Relaxed structures from a DFT study of Mo(NtBu)2(NMe2)2 adsorbed on Si0.5Ge0.5(100)-(2×1), with one H on each dimer atom

They can include metastable forms and reference structures, such as a clean host or a free molecule. Learned potentials proposed many of the starting structures, and made any amorphous part.

A slab (C12Ge56H78MoN4Si56), relaxed in r2SCAN+rVV10 with the first 64 atoms held:
207
Lattice="15.6507 0 0 0 15.6507 0 0 0 35" pbc="T T F"
H 3.106 1.932 5.044
H 12.511 1.949 5.015
H 0.802 1.977 5.049
H 4.72 1.985 5.044
H 7.021 1.953 5.046
H 8.6 1.961 5.017
H 10.97 1.971 5.021
H 14.876 1.952 5.017
H 0.786 5.855 5
H 3.148 5.877 5.029
H 4.722 5.863 5.037
H 7.016 5.871 5.036
H 8.607 5.855 5.006
H 10.966 5.875 5.018
H 12.543 5.861 5.042
H 14.841 5.87 5.036
H 0.775 9.786 5.017
H 3.144 9.796 5.021
H 4.685 9.774 5.015
H 7.051 9.777 5.017
H 8.627 9.803 5.049
H 10.931 9.757 5.044
H 12.545 9.81 5.044
H 14.847 9.778 5.046
H 0.782 13.68 5.006
H 3.14 13.701 5.018
H 4.718 13.687 5.042
H 7.015 13.696 5.036
H 8.612 13.68 5
H 10.973 13.703 5.029
H 12.547 13.688 5.037
H 14.841 13.697 5.036
Si 1.956 1.956 5.959
Si 5.869 1.956 5.959
Ge 9.782 1.956 5.959
Ge 13.694 1.956 5.959
Ge 1.956 5.869 5.959
Si 5.869 5.869 5.959
Ge 9.782 5.869 5.959
Si 13.694 5.869 5.959
Ge 1.956 9.782 5.959
Ge 5.869 9.782 5.959
Si 9.782 9.782 5.959
Si 13.694 9.782 5.959
Ge 1.956 13.694 5.959
Si 5.869 13.694 5.959
Ge 9.782 13.694 5.959
Si 13.694 13.694 5.959
Ge 1.956 0 7.343
Si 5.869 0 7.343
Si 9.782 0 7.343
Si 13.694 0 7.343
Si 1.956 3.913 7.343
Ge 5.869 3.913 7.343
Ge 9.782 3.913 7.343
Ge 13.694 3.913 7.343
Si 1.956 7.825 7.343
Si 5.869 7.825 7.343
Ge 9.782 7.825 7.343
Si 13.694 7.825 7.343
Ge 1.956 11.738 7.343
Ge 5.869 11.738 7.343
Si 9.782 11.738 7.343
Ge 13.694 11.738 7.343
Ge 7.825 0.001 8.72
Ge 0.024 3.917 8.744
Si 11.742 3.939 8.716
Si 3.891 3.963 8.704
Ge -0.001 7.828 8.723
Si 3.913 7.767 8.675
Si 11.767 7.794 8.69
Ge 7.85 11.745 8.741
Si 3.915 11.764 8.716
Si 11.718 11.789 8.705
Si 3.94 15.619 8.689
Si 11.74 15.593 8.676
Ge 7.821 3.954 8.784
Ge 7.795 7.787 8.755
Ge 15.645 11.782 8.79
Ge 15.619 15.615 8.764
Ge 11.761 1.934 9.987
Ge 3.936 1.955 9.988
Ge 3.932 9.758 9.986
Si 7.803 9.772 10.045
Ge 11.766 9.78 9.989
Si 7.803 1.96 10.058
Si 15.629 1.95 10.061
Si 3.938 5.874 10.138
Si 15.628 9.787 10.065
Si 11.767 13.7 10.138
Si 7.792 5.879 10.226
Ge 11.759 5.875 10.173
Ge 15.639 5.877 10.222
Ge 3.93 13.699 10.172
Ge 7.813 13.704 10.219
Si 15.617 13.706 10.24
Si 5.878 9.784 11.347
Ge 1.949 1.926 11.368
Si 5.877 1.937 11.357
Ge 9.773 1.954 11.362
Si 13.699 1.963 11.362
Ge 9.77 9.747 11.352
Ge 1.948 9.781 11.37
Si 13.702 9.764 11.367
Ge 2.009 5.874 11.618
Si 5.847 5.896 11.579
Ge 9.756 5.903 11.633
Si 13.691 5.871 11.646
Ge 1.936 13.728 11.649
Si 5.862 13.695 11.64
Ge 9.836 13.699 11.612
Si 13.668 13.722 11.593
Si 5.874 0.11 12.844
Si 13.705 0.122 12.835
Si 13.679 3.8 12.84
Si 5.887 7.944 12.818
Si 5.859 11.619 12.821
Si 1.944 0.124 12.926
Ge 9.778 0.109 12.944
Ge 1.973 3.795 12.928
Ge 5.844 3.816 12.851
Ge 9.803 3.813 12.931
Si 9.762 7.946 12.908
Si 13.701 7.935 12.854
Ge 1.984 11.635 12.948
Ge 9.795 11.615 12.909
Ge 13.667 11.64 12.871
Ge 1.951 7.934 12.953
Ge 3.934 0.733 14.125
Si 7.772 0.701 14.114
Si 15.626 0.695 14.08
Ge 11.798 0.777 14.148
Si 3.931 3.173 14.135
Si 11.795 3.217 14.111
Ge 15.597 3.151 14.13
Si 7.8 8.523 14.071
Ge 11.746 8.537 14.118
Si 15.598 8.534 14.13
Ge 3.986 8.582 14.142
Si 3.991 11.022 14.102
Ge 7.772 10.976 14.117
Si 11.736 10.977 14.126
Ge 7.801 3.15 14.162
Ge 15.628 10.985 14.184
H 7.725 0.164 15.507
H 15.581 0.152 15.469
H 3.972 3.693 15.533
H 11.838 3.756 15.503
H 7.753 7.987 15.464
H 15.552 7.991 15.52
H 11.714 11.484 15.525
H 4.096 11.551 15.489
H 4.003 0.196 15.561
H 11.826 0.26 15.592
H 7.754 3.681 15.604
H 15.555 3.686 15.571
H 4.05 8.043 15.58
H 11.778 7.981 15.551
H 7.731 11.506 15.559
H 15.587 11.541 15.619
H 2.14 13.263 15.55
H 13.511 13.265 15.652
C 2.31 13.712 16.544
H 1.951 14.74 16.515
C 13.36 13.725 16.644
H 13.722 14.75 16.598
H 3.398 13.723 16.707
H 12.275 13.741 16.827
H 1.237 1.619 16.944
H 2.061 11.017 16.91
H 14.356 1.594 17.081
H 13.592 11.023 17.078
N 1.643 12.974 17.59
N 14.043 12.998 17.689
C 2.202 11.656 17.795
C 13.467 11.695 17.94
C 1.285 1.769 18.024
H 3.284 11.716 17.982
H 12.387 11.778 18.131
C 14.424 1.748 18.16
H 1.317 2.843 18.222
H 2.206 1.316 18.395
H 14.398 2.822 18.357
N 0.061 15.377 18.403
Mo 0.05 13.625 18.542
H 13.555 1.283 18.63
H 1.727 11.169 18.646
C 0.067 1.132 18.708
H 13.941 11.231 18.805
C 0.151 1.345 20.221
N 0.08 12.925 20.154
H 0.131 2.41 20.462
H 1.076 0.916 20.608
H 14.96 0.857 20.717
H 15.244 10.635 21.412
H 1.329 10.977 21.479
C 0.076 12.744 21.58
H 13.57 12.533 21.658
H 2.139 13.366 21.796
C 0.354 11.264 21.876
H 14.146 14.187 21.909
H 0.962 14.669 22.019
C 14.349 13.137 22.126
C 1.163 13.615 22.215
H 0.349 11.081 22.953
H 14.307 12.987 23.207
H 1.196 13.46 23.296

A slab (C12Ge56H78MoN4Si56), relaxed in r2SCAN+rVV10 with the first 64 atoms held:
207
Lattice="15.6507 0 0 0 15.6507 0 0 0 35" pbc="T T F"
H 3.106 1.932 5.044
H 12.511 1.949 5.015
H 0.802 1.977 5.049
H 4.72 1.985 5.044
H 7.021 1.953 5.046
H 8.6 1.961 5.017
H 10.97 1.971 5.021
H 14.876 1.952 5.017
H 0.786 5.855 5
H 3.148 5.877 5.029
H 4.722 5.863 5.037
H 7.016 5.871 5.036
H 8.607 5.855 5.006
H 10.966 5.875 5.018
H 12.543 5.861 5.042
H 14.841 5.87 5.036
H 0.775 9.786 5.017
H 3.144 9.796 5.021
H 4.685 9.774 5.015
H 7.051 9.777 5.017
H 8.627 9.803 5.049
H 10.931 9.757 5.044
H 12.545 9.81 5.044
H 14.847 9.778 5.046
H 0.782 13.68 5.006
H 3.14 13.701 5.018
H 4.718 13.687 5.042
H 7.015 13.696 5.036
H 8.612 13.68 5
H 10.973 13.703 5.029
H 12.547 13.688 5.037
H 14.841 13.697 5.036
Si 1.956 1.956 5.959
Si 5.869 1.956 5.959
Ge 9.782 1.956 5.959
Ge 13.694 1.956 5.959
Ge 1.956 5.869 5.959
Si 5.869 5.869 5.959
Ge 9.782 5.869 5.959
Si 13.694 5.869 5.959
Ge 1.956 9.782 5.959
Ge 5.869 9.782 5.959
Si 9.782 9.782 5.959
Si 13.694 9.782 5.959
Ge 1.956 13.694 5.959
Si 5.869 13.694 5.959
Ge 9.782 13.694 5.959
Si 13.694 13.694 5.959
Ge 1.956 0 7.343
Si 5.869 0 7.343
Si 9.782 0 7.343
Si 13.694 0 7.343
Si 1.956 3.913 7.343
Ge 5.869 3.913 7.343
Ge 9.782 3.913 7.343
Ge 13.694 3.913 7.343
Si 1.956 7.825 7.343
Si 5.869 7.825 7.343
Ge 9.782 7.825 7.343
Si 13.694 7.825 7.343
Ge 1.956 11.738 7.343
Ge 5.869 11.738 7.343
Si 9.782 11.738 7.343
Ge 13.694 11.738 7.343
Ge 0.024 3.921 8.745
Si 11.741 3.939 8.717
Si 3.891 3.963 8.704
Ge -0.001 7.823 8.725
Si 3.913 7.767 8.676
Si 11.766 7.793 8.69
Ge 7.85 11.744 8.739
Si 3.915 11.764 8.716
Si 11.718 11.789 8.705
Si 3.939 15.619 8.688
Ge 7.825 15.647 8.716
Si 11.741 15.594 8.676
Ge 7.821 3.955 8.786
Ge 7.795 7.792 8.759
Ge 15.646 11.778 8.789
Ge 15.619 15.62 8.763
Ge 11.764 1.934 9.989
Ge 3.935 1.954 9.987
Si 7.805 1.954 10.05
Ge 3.934 9.759 9.986
Ge 11.764 9.781 9.987
Si 15.628 1.955 10.062
Si 3.938 5.874 10.138
Si 7.803 9.778 10.054
Si 15.629 9.782 10.064
Si 11.767 13.701 10.138
Si 7.793 5.883 10.229
Ge 11.76 5.874 10.174
Ge 15.639 5.876 10.232
Ge 3.93 13.7 10.172
Ge 7.814 13.7 10.217
Si 15.617 13.707 10.23
Si 5.88 1.928 11.348
Ge 1.948 1.932 11.369
Ge 9.771 1.947 11.356
Si 13.701 1.97 11.368
Ge 1.95 9.775 11.368
Si 5.875 9.792 11.356
Ge 9.773 9.756 11.36
Si 13.7 9.758 11.362
Ge 2.015 5.871 11.627
Si 5.846 5.899 11.579
Ge 9.758 5.905 11.636
Ge 1.93 13.731 11.64
Si 5.864 13.692 11.639
Ge 9.835 13.697 11.611
Si 13.673 13.725 11.584
Si 13.685 5.868 11.655
Si 5.876 0.104 12.841
Si 13.713 0.123 12.831
Ge 5.851 3.809 12.834
Si 5.884 7.95 12.823
Si 5.853 11.626 12.838
Si 1.937 0.125 12.919
Ge 9.777 0.104 12.942
Ge 1.98 3.793 12.942
Ge 9.8 3.807 12.92
Si 13.676 3.801 12.86
Si 13.694 7.934 12.857
Si 9.764 7.952 12.911
Ge 1.978 11.638 12.934
Ge 9.799 11.621 12.924
Ge 13.67 11.641 12.852
Ge 1.959 7.934 12.958
Ge 3.931 0.711 14.117
Si 7.772 0.699 14.112
Si 15.627 0.705 14.088
Ge 11.802 0.756 14.143
Si 3.952 3.15 14.123
Si 11.779 3.196 14.108
Ge 15.6 3.162 14.149
Si 7.8 8.524 14.073
Si 15.598 8.524 14.118
Ge 11.743 8.557 14.124
Si 3.971 11.042 14.113
Ge 7.772 10.978 14.125
Si 11.754 10.998 14.133
Ge 7.8 3.147 14.154
Ge 3.989 8.602 14.151
Ge 15.626 10.976 14.163
H 3.974 0.153 15.549
H 7.725 0.163 15.505
H 15.58 0.162 15.479
H 4.059 3.658 15.517
H 11.768 3.719 15.502
H 2.129 5.428 15.519
H 7.754 7.988 15.466
H 15.558 7.978 15.506
H 11.794 11.518 15.531
H 4.015 11.583 15.504
H 11.857 0.217 15.582
H 7.75 3.683 15.595
H 15.566 3.707 15.588
H 11.75 8.019 15.56
H 4.077 8.082 15.592
H 7.733 11.502 15.57
H 15.578 11.523 15.599
H 13.524 5.497 15.709
C 2.32 5.89 16.503
H 1.975 6.921 16.464
H 3.41 5.887 16.651
C 13.368 5.957 16.701
H 13.713 6.988 16.652
H 2.034 3.205 16.908
H 12.284 5.956 16.887
H 1.321 9.443 16.861
H 14.436 9.496 17.082
H 13.603 3.261 17.163
N 1.657 5.177 17.569
N 14.064 5.243 17.746
C 2.196 3.852 17.784
C 1.405 9.612 17.937
H 3.281 3.895 17.959
C 13.491 3.943 18.02
H 1.472 10.688 18.112
H 12.414 4.03 18.227
C 14.548 9.668 18.155
H 2.324 9.14 18.289
H 14.56 10.746 18.332
N 0.135 7.613 18.386
Mo 0.098 5.864 18.55
H 1.721 3.383 18.645
C 0.191 9.022 18.669
H 13.683 9.238 18.665
H 13.977 3.488 18.883
N 0.178 5.19 20.171
C 0.331 9.255 20.175
H 0.353 10.324 20.399
H 1.254 8.802 20.539
H 15.141 8.804 20.705
H 15.222 2.99 21.538
H 1.333 3.157 21.457
C 0.272 5.043 21.598
H 2.4 5.454 21.623
C 0.426 3.551 21.919
H 13.771 5.058 21.859
H 1.384 6.877 21.896
H 14.531 6.649 22.011
C 1.493 5.814 22.112
C 14.644 5.589 22.243
H 0.491 3.396 22.998
H 1.601 5.685 23.191
H 14.679 5.469 23.328

A slab (C12Ge56H78MoN4Si56), relaxed in r2SCAN+rVV10 with the first 64 atoms held:
207
Lattice="15.6507 0 0 0 15.6507 0 0 0 35" pbc="T T F"
H 3.106 1.932 5.044
H 12.511 1.949 5.015
H 0.802 1.977 5.049
H 4.72 1.985 5.044
H 7.021 1.953 5.046
H 8.6 1.961 5.017
H 10.97 1.971 5.021
H 14.876 1.952 5.017
H 0.786 5.855 5
H 3.148 5.877 5.029
H 4.722 5.863 5.037
H 7.016 5.871 5.036
H 8.607 5.855 5.006
H 10.966 5.875 5.018
H 12.543 5.861 5.042
H 14.841 5.87 5.036
H 0.775 9.786 5.017
H 3.144 9.796 5.021
H 4.685 9.774 5.015
H 7.051 9.777 5.017
H 8.627 9.803 5.049
H 10.931 9.757 5.044
H 12.545 9.81 5.044
H 14.847 9.778 5.046
H 0.782 13.68 5.006
H 3.14 13.701 5.018
H 4.718 13.687 5.042
H 7.015 13.696 5.036
H 8.612 13.68 5
H 10.973 13.703 5.029
H 12.547 13.688 5.037
H 14.841 13.697 5.036
Si 1.956 1.956 5.959
Si 5.869 1.956 5.959
Ge 9.782 1.956 5.959
Ge 13.694 1.956 5.959
Ge 1.956 5.869 5.959
Si 5.869 5.869 5.959
Ge 9.782 5.869 5.959
Si 13.694 5.869 5.959
Ge 1.956 9.782 5.959
Ge 5.869 9.782 5.959
Si 9.782 9.782 5.959
Si 13.694 9.782 5.959
Ge 1.956 13.694 5.959
Si 5.869 13.694 5.959
Ge 9.782 13.694 5.959
Si 13.694 13.694 5.959
Ge 1.956 0 7.343
Si 5.869 0 7.343
Si 9.782 0 7.343
Si 13.694 0 7.343
Si 1.956 3.913 7.343
Ge 5.869 3.913 7.343
Ge 9.782 3.913 7.343
Ge 13.694 3.913 7.343
Si 1.956 7.825 7.343
Si 5.869 7.825 7.343
Ge 9.782 7.825 7.343
Si 13.694 7.825 7.343
Ge 1.956 11.738 7.343
Ge 5.869 11.738 7.343
Si 9.782 11.738 7.343
Ge 13.694 11.738 7.343
Ge 7.824 0 8.722
Ge 0.025 3.919 8.743
Si 11.741 3.939 8.714
Si 3.892 3.965 8.707
Ge 0 7.825 8.722
Si 3.914 7.766 8.678
Si 11.766 7.795 8.688
Ge 7.849 11.745 8.743
Si 3.915 11.763 8.717
Si 11.717 11.788 8.701
Si 3.94 15.621 8.69
Si 11.739 15.589 8.671
Ge 7.82 3.954 8.788
Ge 7.794 7.791 8.761
Ge 15.646 11.78 8.788
Ge 15.62 15.616 8.761
Ge 11.761 1.929 9.976
Ge 3.938 1.958 9.992
Ge 3.935 9.757 9.99
Ge 11.763 9.782 9.985
Si 7.801 1.959 10.062
Si 15.631 1.952 10.057
Si 3.94 5.874 10.145
Si 7.802 9.777 10.057
Si 15.629 9.785 10.06
Si 11.766 13.698 10.132
Si 7.79 5.881 10.232
Ge 11.757 5.876 10.168
Ge 15.64 5.876 10.224
Ge 3.932 13.7 10.171
Ge 7.811 13.702 10.225
Si 15.619 13.707 10.233
Si 13.697 1.96 11.349
Ge 1.949 1.932 11.37
Si 5.876 1.938 11.368
Ge 9.778 1.947 11.355
Ge 1.946 9.776 11.368
Si 5.875 9.788 11.362
Ge 9.775 9.755 11.36
Si 13.7 9.762 11.357
Ge 2.009 5.872 11.626
Si 5.847 5.896 11.592
Ge 9.759 5.905 11.635
Si 13.686 5.87 11.64
Ge 1.936 13.731 11.641
Si 5.858 13.694 11.647
Ge 9.839 13.695 11.612
Si 13.668 13.721 11.579
Si 13.706 0.119 12.819
Si 13.671 3.795 12.824
Si 5.886 7.947 12.833
Si 13.696 7.936 12.844
Si 5.849 11.624 12.842
Si 1.943 0.126 12.92
Si 5.869 0.109 12.853
Ge 9.784 0.104 12.941
Ge 1.973 3.794 12.942
Ge 5.846 3.815 12.871
Ge 9.812 3.806 12.918
Si 9.767 7.951 12.911
Ge 1.982 11.637 12.935
Ge 9.802 11.621 12.925
Ge 13.667 11.641 12.852
Ge 1.95 7.933 12.956
Ge 3.925 0.727 14.138
Si 7.777 0.692 14.11
Si 15.621 0.692 14.07
Ge 11.806 0.763 14.144
Ge 15.58 3.142 14.116
Si 11.797 3.206 14.106
Si 7.807 8.533 14.074
Ge 11.751 8.546 14.123
Si 15.589 8.538 14.115
Si 3.97 11.029 14.118
Ge 7.773 10.984 14.124
Si 11.755 10.989 14.136
Ge 7.82 3.136 14.154
Si 3.93 3.174 14.158
Ge 3.979 8.582 14.151
Ge 15.626 10.983 14.161
H 7.735 0.161 15.505
H 15.57 0.161 15.465
H 11.84 3.753 15.494
H 7.787 8.02 15.473
H 15.514 8.025 15.513
H 11.795 11.512 15.533
H 4.013 11.581 15.505
H 3.963 0.157 15.565
H 11.865 0.219 15.58
H 7.834 3.649 15.599
H 3.969 3.715 15.551
H 15.481 3.655 15.558
H 1.786 5.471 15.558
H 4.028 8.025 15.581
H 11.789 7.981 15.551
H 7.733 11.504 15.571
H 15.578 11.509 15.605
H 6.071 5.485 15.705
C 1.612 5.941 16.542
H 1.959 6.971 16.491
H 5.907 6.981 16.644
H 0.524 5.942 16.707
C 6.236 5.944 16.695
H 1.9 3.259 16.947
H 7.32 5.928 16.88
H 2.604 9.505 16.953
H 5.928 3.255 17.144
H 5.143 9.576 17.067
N 2.288 5.231 17.601
N 5.528 5.244 17.741
C 1.747 3.908 17.823
C 6.065 3.926 18.005
H 0.663 3.955 18.006
C 2.565 9.654 18.035
C 5.079 9.719 18.148
H 7.145 3.979 18.207
H 2.503 10.727 18.232
N 3.859 7.652 18.39
H 1.663 9.173 18.416
H 5.071 10.792 18.354
Mo 3.867 5.901 18.562
H 5.966 9.28 18.607
H 2.226 3.437 18.681
C 3.811 9.056 18.703
H 5.569 3.48 18.866
N 3.787 5.236 20.187
C 3.74 9.259 20.218
H 3.681 10.322 20.462
H 2.86 8.756 20.625
H 4.628 8.839 20.694
H 3.119 2.964 21.397
H 1.49 4.912 21.491
H 4.852 3.252 21.62
C 3.65 5.057 21.607
H 2.091 6.548 21.795
C 3.855 3.571 21.927
C 2.242 5.493 22.027
H 5.704 5.617 22.008
H 4.551 6.956 22.122
C 4.702 5.898 22.337
H 3.748 3.392 22.999
H 2.1 5.346 23.1
H 4.632 5.746 23.416

A slab (C12Ge56H78MoN4Si56), relaxed in r2SCAN+rVV10 with the first 64 atoms held:
207
Lattice="15.6507 0 0 0 15.6507 0 0 0 35" pbc="T T F"
H 3.106 1.932 5.044
H 12.511 1.949 5.015
H 0.802 1.977 5.049
H 4.72 1.985 5.044
H 7.021 1.953 5.046
H 8.6 1.961 5.017
H 10.97 1.971 5.021
H 14.876 1.952 5.017
H 0.786 5.855 5
H 3.148 5.877 5.029
H 4.722 5.863 5.037
H 7.016 5.871 5.036
H 8.607 5.855 5.006
H 10.966 5.875 5.018
H 12.543 5.861 5.042
H 14.841 5.87 5.036
H 0.775 9.786 5.017
H 3.144 9.796 5.021
H 4.685 9.774 5.015
H 7.051 9.777 5.017
H 8.627 9.803 5.049
H 10.931 9.757 5.044
H 12.545 9.81 5.044
H 14.847 9.778 5.046
H 0.782 13.68 5.006
H 3.14 13.701 5.018
H 4.718 13.687 5.042
H 7.015 13.696 5.036
H 8.612 13.68 5
H 10.973 13.703 5.029
H 12.547 13.688 5.037
H 14.841 13.697 5.036
Si 1.956 1.956 5.959
Si 5.869 1.956 5.959
Ge 9.782 1.956 5.959
Ge 13.694 1.956 5.959
Ge 1.956 5.869 5.959
Si 5.869 5.869 5.959
Ge 9.782 5.869 5.959
Si 13.694 5.869 5.959
Ge 1.956 9.782 5.959
Ge 5.869 9.782 5.959
Si 9.782 9.782 5.959
Si 13.694 9.782 5.959
Ge 1.956 13.694 5.959
Si 5.869 13.694 5.959
Ge 9.782 13.694 5.959
Si 13.694 13.694 5.959
Ge 1.956 0 7.343
Si 5.869 0 7.343
Si 9.782 0 7.343
Si 13.694 0 7.343
Si 1.956 3.913 7.343
Ge 5.869 3.913 7.343
Ge 9.782 3.913 7.343
Ge 13.694 3.913 7.343
Si 1.956 7.825 7.343
Si 5.869 7.825 7.343
Ge 9.782 7.825 7.343
Si 13.694 7.825 7.343
Ge 1.956 11.738 7.343
Ge 5.869 11.738 7.343
Si 9.782 11.738 7.343
Ge 13.694 11.738 7.343
Ge 0.026 3.917 8.739
Si 11.741 3.938 8.716
Si 3.892 3.959 8.701
Si 3.914 7.762 8.668
Si 11.768 7.796 8.69
Ge 15.646 7.84 8.727
Ge 7.853 11.744 8.745
Si 3.915 11.767 8.71
Si 11.718 11.789 8.708
Si 3.94 15.62 8.686
Ge 7.826 15.647 8.723
Si 11.741 15.587 8.68
Ge 7.822 3.953 8.787
Ge 7.793 7.792 8.757
Ge 15.643 11.782 8.793
Ge 15.617 15.61 8.765
Ge 11.763 1.932 9.986
Ge 3.939 1.953 9.988
Ge 3.933 9.757 9.964
Ge 11.774 9.78 9.992
Si 15.63 1.95 10.053
Si 7.804 1.957 10.06
Si 3.943 5.869 10.129
Si 7.804 9.774 10.057
Si 15.604 9.797 10.082
Si 7.792 5.883 10.226
Ge 11.759 5.875 10.169
Ge 15.646 5.878 10.209
Ge 3.929 13.704 10.166
Ge 7.82 13.701 10.231
Si 11.778 13.696 10.15
Si 15.602 13.703 10.247
Ge 1.952 9.772 11.342
Si 5.864 9.792 11.341
Ge 1.948 1.924 11.363
Si 5.878 1.934 11.361
Ge 9.776 1.952 11.365
Si 13.703 1.963 11.357
Ge 9.783 9.735 11.357
Si 13.68 9.79 11.41
Ge 2.017 5.867 11.605
Si 5.844 5.895 11.575
Ge 9.756 5.912 11.633
Si 13.7 5.869 11.625
Ge 1.93 13.726 11.633
Si 5.857 13.696 11.638
Ge 9.85 13.691 11.629
Si 13.665 13.687 11.627
Si 5.874 0.107 12.849
Si 13.709 0.121 12.827
Si 13.69 3.811 12.823
Si 5.885 7.949 12.803
Si 13.722 7.917 12.84
Si 5.821 11.625 12.822
Si 1.94 0.118 12.916
Ge 1.978 3.793 12.922
Ge 5.843 3.816 12.853
Ge 9.8 3.823 12.921
Ge 1.972 7.928 12.925
Si 9.783 7.946 12.927
Ge 1.97 11.624 12.909
Ge 9.78 11.591 12.916
Ge 9.79 0.114 12.961
Ge 13.546 11.624 12.982
Ge 3.926 0.72 14.124
Si 7.774 0.703 14.119
Si 15.626 0.701 14.074
Ge 11.818 0.83 14.145
Si 3.93 3.163 14.135
Ge 15.6 3.155 14.122
Si 11.801 3.259 14.091
Si 7.796 8.529 14.051
Ge 11.795 8.475 14.15
Si 15.624 8.508 14.097
Ge 3.989 8.588 14.135
Si 3.951 11.03 14.1
Ge 7.734 10.978 14.097
Ge 15.626 10.957 14.133
Ge 7.804 3.154 14.161
Si 11.567 10.911 14.366
H 11.372 13.755 14.743
H 7.704 7.969 15.427
H 9.904 13.001 15.427
H 7.726 0.17 15.514
H 15.578 0.169 15.471
H 3.969 3.687 15.533
H 11.845 3.8 15.483
H 11.802 7.82 15.54
H 15.6 7.953 15.483
H 10.183 10.312 15.467
H 7.706 11.513 15.541
H 4 11.575 15.491
H 3.965 0.159 15.555
H 11.894 0.359 15.608
H 7.76 3.686 15.605
H 15.556 3.683 15.567
H 4.046 8.039 15.571
H 0.093 11.438 15.592
H 13.569 13.003 15.619
C 10.957 13.22 15.606
N 11.717 11.978 15.85
C 13.056 12.341 16.328
H 13.653 11.444 16.474
H 11.027 13.863 16.483
H 8.802 7.229 17.104
H 7.112 9.035 17.317
Mo 10.53 10.584 17.289
H 12.96 12.859 17.285
H 14.603 9.511 17.355
H 10.487 7.589 17.507
H 13.777 7.952 17.465
N 9.18 9.217 17.713
C 9.455 7.796 17.78
H 8.794 14.368 17.772
N 11.986 9.838 17.931
C 14.156 8.794 18.046
C 7.797 9.502 18.037
H 7.615 10.574 18.035
N 9.896 11.964 18.171
H 7.602 13.278 18.492
H 11.188 14.347 18.58
H 14.94 8.431 18.716
C 8.502 13.862 18.694
H 9.275 7.423 18.8
C 13.022 9.442 18.848
H 7.551 9.097 19.03
H 13.957 11.401 18.953
C 9.633 12.949 19.185
H 12.092 7.529 19.296
H 8.267 14.619 19.445
C 10.891 13.779 19.463
C 13.544 10.651 19.628
C 12.426 8.42 19.827
H 11.719 13.131 19.753
H 12.733 11.105 20.2
H 11.57 8.853 20.348
H 14.33 10.343 20.322
H 8.322 11.61 20.28
H 10.703 14.488 20.272
C 9.207 12.219 20.466
H 13.177 8.125 20.563
H 10.009 11.564 20.808
H 8.977 12.938 21.256
